Relaxed structures: Fm-3m KF(100) on Pnnm CaCl2(010)

11 cells of KF(100) on 6 of CaCl2(010), with [013] along [001]; the film is strained by +2.9% and −2.1% in the plane and +0.1% along its normal. The learned potential PET-MAD placed the film on the substrate, for up to three pairs of terminations. DFT then relaxed up to 6 Å on each side of the interface, with the rest of the substrate held and the rest of the film rigid, and the same atoms of each slab alone.

The interface (36 Ca, 72 Cl, 77 F and 77 K atoms), relaxed in r2SCAN+rVV10:
262
Lattice="-8.2848 0 0 -4.1424 -18.6105 0 0 0 50.4" pbc="T T F"
Cl -8.28 -14.419 6.608
Cl -4.138 -14.419 6.608
Cl -8.28 -8.215 6.608
Cl -4.138 -8.215 6.608
Cl -8.28 -2.012 6.608
Cl -4.138 -2.012 6.608
Ca -10.353 -15.463 7.894
Ca -6.211 -15.463 7.894
Ca -6.211 -9.259 7.894
Ca -2.068 -9.259 7.894
Ca -6.211 -3.056 7.894
Ca -2.068 -3.056 7.894
Cl -8.281 -17.067 8.85
Cl -4.138 -17.067 8.85
Cl -8.281 -10.863 8.85
Cl -4.138 -10.863 8.85
Cl -8.281 -4.66 8.85
Cl -4.138 -4.66 8.85
Cl -10.354 -13.904 10.097
Cl -6.212 -13.904 10.097
Cl -6.212 -7.701 10.097
Cl -2.07 -7.701 10.097
Cl -6.212 -1.497 10.097
Cl -2.07 -1.497 10.097
Ca -8.285 -12.407 11.088
Ca -4.142 -12.407 11.088
Ca -8.285 -6.203 11.088
Ca -4.142 -6.203 11.088
Ca -4.142 0 11.088
Ca 0 0 11.088
Cl -10.356 -17.187 12.161
Cl -6.214 -17.187 12.161
Cl -10.356 -10.984 12.161
Cl -6.214 -10.984 12.161
Cl -6.214 -4.78 12.161
Cl -2.071 -4.78 12.161
Cl -8.285 -14.086 13.235
Cl -4.142 -14.086 13.235
Cl -8.285 -7.882 13.235
Cl -4.142 -7.882 13.235
Cl -8.285 -1.679 13.235
Cl -4.142 -1.679 13.235
Ca -10.356 -15.509 14.316
Ca -6.214 -15.509 14.316
Ca -6.214 -9.305 14.316
Ca -2.071 -9.305 14.316
Ca -6.214 -3.102 14.316
Ca -2.071 -3.102 14.316
Cl -8.285 -16.932 15.396
Cl -4.142 -16.932 15.396
Cl -8.285 -10.728 15.396
Cl -4.142 -10.728 15.396
Cl -8.285 -4.525 15.396
Cl -4.142 -4.525 15.396
Cl -10.356 -13.83 16.471
Cl -6.214 -13.83 16.471
Cl -6.214 -7.627 16.471
Cl -2.071 -7.627 16.471
Cl -6.214 -1.423 16.471
Cl -2.071 -1.423 16.471
Ca -8.285 -12.407 17.551
Ca -4.142 -12.407 17.551
Ca -8.285 -6.204 17.551
Ca -4.142 -6.204 17.551
Ca -4.142 0 17.551
Ca 0 0 17.551
Cl -10.356 -17.187 18.632
Cl -6.214 -17.187 18.632
Cl -10.356 -10.984 18.632
Cl -6.214 -10.984 18.632
Cl -6.214 -4.78 18.632
Cl -2.071 -4.78 18.632
Cl -8.285 -14.086 19.707
Cl -4.142 -14.086 19.707
Cl -8.285 -7.882 19.707
Cl -4.142 -7.882 19.707
Cl -8.285 -1.679 19.707
Cl -4.142 -1.679 19.707
Ca -10.348 -9.317 20.743
Ca -10.325 -15.561 20.815
Ca -6.252 -15.548 20.814
Ca -6.2 -9.328 20.752
Ca -6.218 -3.069 20.799
Ca -2.084 -3.065 20.798
Cl -4.161 -17.081 21.606
Cl -8.272 -10.83 21.68
Cl -4.11 -10.816 21.731
Cl -8.304 -4.622 21.702
Cl -4.152 -4.637 21.675
Cl -8.29 -17.013 21.893
Cl -10.238 -13.946 23.013
Cl -2.09 -7.874 23.047
Cl -6.272 -7.827 23.006
Cl -6.017 -14.009 23.085
Cl -2.21 -1.656 23.128
Cl -6.318 -1.649 23.127
Ca -4.279 -18.579 23.793
Ca -8.099 -12.388 23.829
Ca -4.179 -6.221 23.793
Ca -3.968 -12.327 23.947
Ca -8.337 -6.185 23.851
Ca -4.319 -0.086 24.421
Cl -10.646 -17.157 24.916
Cl -6.079 -11.039 24.917
Cl -6.231 -17.3 25.036
Cl -6.227 -5.061 25.035
Cl -10.115 -11.222 25.106
Cl -2.144 -5.072 25.067
F -4.433 -0.686 26.458
K -5.514 -3.051 27.666
K -7.604 -16.276 27.785
F -7.882 -1.976 27.845
K -2.051 -1.196 27.794
K -11.096 -18.084 27.873
K -4.294 -14.809 27.893
F -6.764 -13.852 27.88
F -3.448 -12.303 27.916
K -2.421 -9.651 27.874
F -9.751 -7.124 27.93
K -8.868 -4.58 27.91
F -10.079 -15.595 28.03
K -9.243 -12.978 27.951
K -5.827 -11.306 27.987
F -4.832 -8.733 27.966
K -7.304 -7.992 27.962
K -3.921 -6.223 27.974
F -3.034 -3.642 28.043
F -5.239 -17.319 28.101
F -8.271 -10.495 28.064
F -6.426 -5.473 28.115
F -11.041 -18.135 30.517
F -7.712 -16.482 30.487
K -6.759 -13.881 30.54
F -2.443 -9.665 30.547
F -5.452 -2.802 30.48
K -7.917 -2.044 30.504
F -2.091 -1.177 30.499
K -5.234 -17.276 30.611
K -10.143 -15.561 30.582
F -4.322 -14.744 30.55
F -9.208 -13.046 30.57
K -3.378 -12.2 30.555
F -5.82 -11.353 30.595
K -8.275 -10.493 30.615
K -4.872 -8.792 30.574
F -7.324 -7.963 30.587
K -9.767 -7.12 30.556
F -3.927 -6.254 30.583
K -6.392 -5.407 30.62
F -8.851 -4.555 30.559
K -3.022 -3.723 30.583
K -4.495 -0.356 30.659
K -11.094 -18.113 33.212
F -5.257 -17.267 33.212
K -7.705 -16.422 33.212
F -10.152 -15.576 33.212
K -4.315 -14.73 33.212
F -6.763 -13.884 33.212
K -9.211 -13.038 33.212
F -3.374 -12.192 33.212
K -5.822 -11.346 33.212
F -8.269 -10.5 33.212
K -2.432 -9.654 33.212
F -4.88 -8.808 33.212
K -7.328 -7.962 33.212
F -9.776 -7.116 33.212
K -3.939 -6.27 33.212
F -6.386 -5.425 33.212
K -8.834 -4.579 33.212
F -2.997 -3.733 33.212
K -5.445 -2.887 33.212
F -7.893 -2.041 33.212
K -2.056 -1.195 33.212
F -4.504 -0.349 33.212
F -11.094 -18.113 35.855
K -5.257 -17.267 35.855
F -7.705 -16.422 35.855
K -10.152 -15.576 35.855
F -4.315 -14.73 35.855
K -6.763 -13.884 35.855
F -9.211 -13.038 35.855
K -3.374 -12.192 35.855
F -5.822 -11.346 35.855
K -8.269 -10.5 35.855
F -2.432 -9.654 35.855
K -4.88 -8.808 35.855
F -7.328 -7.962 35.855
K -9.776 -7.116 35.855
F -3.939 -6.27 35.855
K -6.386 -5.425 35.855
F -8.834 -4.579 35.855
K -2.997 -3.733 35.855
F -5.445 -2.887 35.855
K -7.893 -2.041 35.855
F -2.056 -1.195 35.855
K -4.504 -0.349 35.855
K -11.094 -18.113 38.497
F -5.257 -17.267 38.497
K -7.705 -16.422 38.497
F -10.152 -15.576 38.497
K -4.315 -14.73 38.497
F -6.763 -13.884 38.497
K -9.211 -13.038 38.497
F -3.374 -12.192 38.497
K -5.822 -11.346 38.497
F -8.269 -10.5 38.497
K -2.432 -9.654 38.497
F -4.88 -8.808 38.497
K -7.328 -7.962 38.497
F -9.776 -7.116 38.497
K -3.939 -6.27 38.497
F -6.386 -5.425 38.497
K -8.834 -4.579 38.497
F -2.997 -3.733 38.497
K -5.445 -2.887 38.497
F -7.893 -2.041 38.497
K -2.056 -1.195 38.497
F -4.504 -0.349 38.497
K -5.248 -17.259 41.141
K -10.143 -15.567 41.141
K -6.754 -13.875 41.141
K -3.365 -12.183 41.141
K -8.261 -10.491 41.141
K -4.871 -8.8 41.141
K -9.767 -7.108 41.141
K -6.378 -5.416 41.141
K -2.988 -3.724 41.141
K -7.884 -2.032 41.141
K -4.495 -0.34 41.141
F -11.093 -18.113 41.152
F -7.703 -16.421 41.152
F -4.314 -14.729 41.152
F -9.21 -13.037 41.152
F -5.82 -11.345 41.152
F -2.431 -9.653 41.152
F -7.327 -7.961 41.152
F -3.937 -6.269 41.152
F -8.833 -4.578 41.152
F -5.444 -2.886 41.152
F -2.055 -1.194 41.152
K -11.094 -18.113 43.785
F -5.259 -17.268 43.763
K -7.705 -16.421 43.785
F -10.155 -15.577 43.763
K -4.316 -14.729 43.785
F -6.765 -13.885 43.763
K -9.211 -13.037 43.785
F -3.376 -12.193 43.763
K -5.822 -11.345 43.785
F -8.272 -10.501 43.763
K -2.433 -9.653 43.785
F -4.882 -8.809 43.763
K -7.328 -7.961 43.785
F -9.778 -7.117 43.763
K -3.939 -6.269 43.785
F -6.389 -5.425 43.763
K -8.835 -4.578 43.785
F -2.999 -3.734 43.763
K -5.445 -2.886 43.785
F -7.895 -2.042 43.763
K -2.056 -1.194 43.785
F -4.506 -0.35 43.763

The strained slab of Fm-3m KF(100) alone (77 F and 77 K atoms), relaxed in r2SCAN+rVV10:
154
Lattice="-8.2848 0 0 -4.1424 -18.6105 0 0 0 30.24" pbc="T T F"
K -11.096 -18.115 7.189
F -5.259 -17.269 7.207
K -7.706 -16.423 7.189
F -10.155 -15.577 7.207
K -4.317 -14.731 7.189
F -6.766 -13.885 7.207
K -9.213 -13.039 7.189
F -3.376 -12.193 7.207
K -5.824 -11.347 7.189
F -8.272 -10.501 7.207
K -2.434 -9.655 7.189
F -4.883 -8.81 7.207
K -7.33 -7.963 7.189
F -9.778 -7.118 7.207
K -3.941 -6.272 7.189
F -6.389 -5.426 7.207
K -8.836 -4.58 7.189
F -3 -3.734 7.207
K -5.447 -2.888 7.189
F -7.895 -2.042 7.207
K -2.058 -1.196 7.189
F -4.506 -0.35 7.207
F -11.097 -18.115 9.829
K -5.258 -17.269 9.837
F -7.707 -16.423 9.829
K -10.154 -15.577 9.837
F -4.318 -14.731 9.829
K -6.765 -13.885 9.837
F -9.214 -13.039 9.829
K -3.376 -12.193 9.837
F -5.824 -11.347 9.829
K -8.271 -10.501 9.837
F -2.435 -9.655 9.829
K -4.882 -8.81 9.837
F -7.331 -7.963 9.829
K -9.777 -7.118 9.837
F -3.942 -6.272 9.829
K -6.388 -5.426 9.837
F -8.837 -4.58 9.829
K -2.999 -3.734 9.837
F -5.448 -2.888 9.829
K -7.894 -2.042 9.837
F -2.059 -1.196 9.829
K -4.505 -0.35 9.837
K -11.095 -18.115 12.478
F -5.258 -17.269 12.478
K -7.706 -16.423 12.478
F -10.154 -15.577 12.478
K -4.317 -14.731 12.478
F -6.764 -13.886 12.478
K -9.212 -13.04 12.478
F -3.375 -12.194 12.478
K -5.823 -11.348 12.478
F -8.271 -10.502 12.478
K -2.434 -9.656 12.478
F -4.882 -8.81 12.478
K -7.329 -7.964 12.478
F -9.777 -7.118 12.478
K -3.94 -6.272 12.478
F -6.388 -5.426 12.478
K -8.836 -4.58 12.478
F -2.999 -3.734 12.478
K -5.446 -2.889 12.478
F -7.894 -2.042 12.478
K -2.057 -1.197 12.478
F -4.505 -0.351 12.478
F -11.095 -18.115 15.12
K -5.258 -17.269 15.12
F -7.706 -16.423 15.12
K -10.154 -15.577 15.12
F -4.317 -14.731 15.12
K -6.764 -13.886 15.12
F -9.212 -13.04 15.12
K -3.375 -12.194 15.12
F -5.823 -11.348 15.12
K -8.271 -10.502 15.12
F -2.434 -9.656 15.12
K -4.882 -8.81 15.12
F -7.329 -7.964 15.12
K -9.777 -7.118 15.12
F -3.94 -6.272 15.12
K -6.388 -5.426 15.12
F -8.836 -4.58 15.12
K -2.999 -3.734 15.12
F -5.446 -2.889 15.12
K -7.894 -2.042 15.12
F -2.057 -1.197 15.12
K -4.505 -0.351 15.12
K -11.095 -18.115 17.763
F -5.258 -17.269 17.763
K -7.706 -16.423 17.763
F -10.154 -15.577 17.763
K -4.317 -14.731 17.763
F -6.764 -13.886 17.763
K -9.212 -13.04 17.763
F -3.375 -12.194 17.763
K -5.823 -11.348 17.763
F -8.271 -10.502 17.763
K -2.434 -9.656 17.763
F -4.882 -8.81 17.763
K -7.329 -7.964 17.763
F -9.777 -7.118 17.763
K -3.94 -6.272 17.763
F -6.388 -5.426 17.763
K -8.836 -4.58 17.763
F -2.999 -3.734 17.763
K -5.446 -2.889 17.763
F -7.894 -2.042 17.763
K -2.057 -1.197 17.763
F -4.505 -0.351 17.763
F -11.094 -18.114 20.418
K -5.249 -17.261 20.406
F -7.705 -16.422 20.418
K -10.145 -15.569 20.406
F -4.316 -14.731 20.418
K -6.756 -13.877 20.406
F -9.211 -13.039 20.418
K -3.366 -12.185 20.406
F -5.822 -11.347 20.418
K -8.262 -10.493 20.406
F -2.433 -9.655 20.418
K -4.873 -8.801 20.406
F -7.328 -7.963 20.418
K -9.768 -7.109 20.406
F -3.939 -6.271 20.418
K -6.379 -5.418 20.406
F -8.835 -4.579 20.418
K -2.99 -3.726 20.406
F -5.445 -2.888 20.418
K -7.885 -2.034 20.406
F -2.056 -1.196 20.418
K -4.496 -0.342 20.406
F -5.26 -17.27 23.029
F -10.156 -15.578 23.029
F -6.767 -13.886 23.029
F -3.377 -12.195 23.029
F -8.273 -10.503 23.029
F -4.884 -8.811 23.029
F -9.779 -7.119 23.029
F -6.39 -5.427 23.029
F -3.001 -3.735 23.029
F -7.896 -2.043 23.029
F -4.507 -0.352 23.029
K -11.095 -18.114 23.051
K -7.706 -16.422 23.051
K -4.317 -14.731 23.051
K -9.213 -13.039 23.051
K -5.823 -11.347 23.051
K -2.434 -9.655 23.051
K -7.33 -7.963 23.051
K -3.94 -6.271 23.051
K -8.836 -4.579 23.051
K -5.447 -2.888 23.051
K -2.058 -1.196 23.051
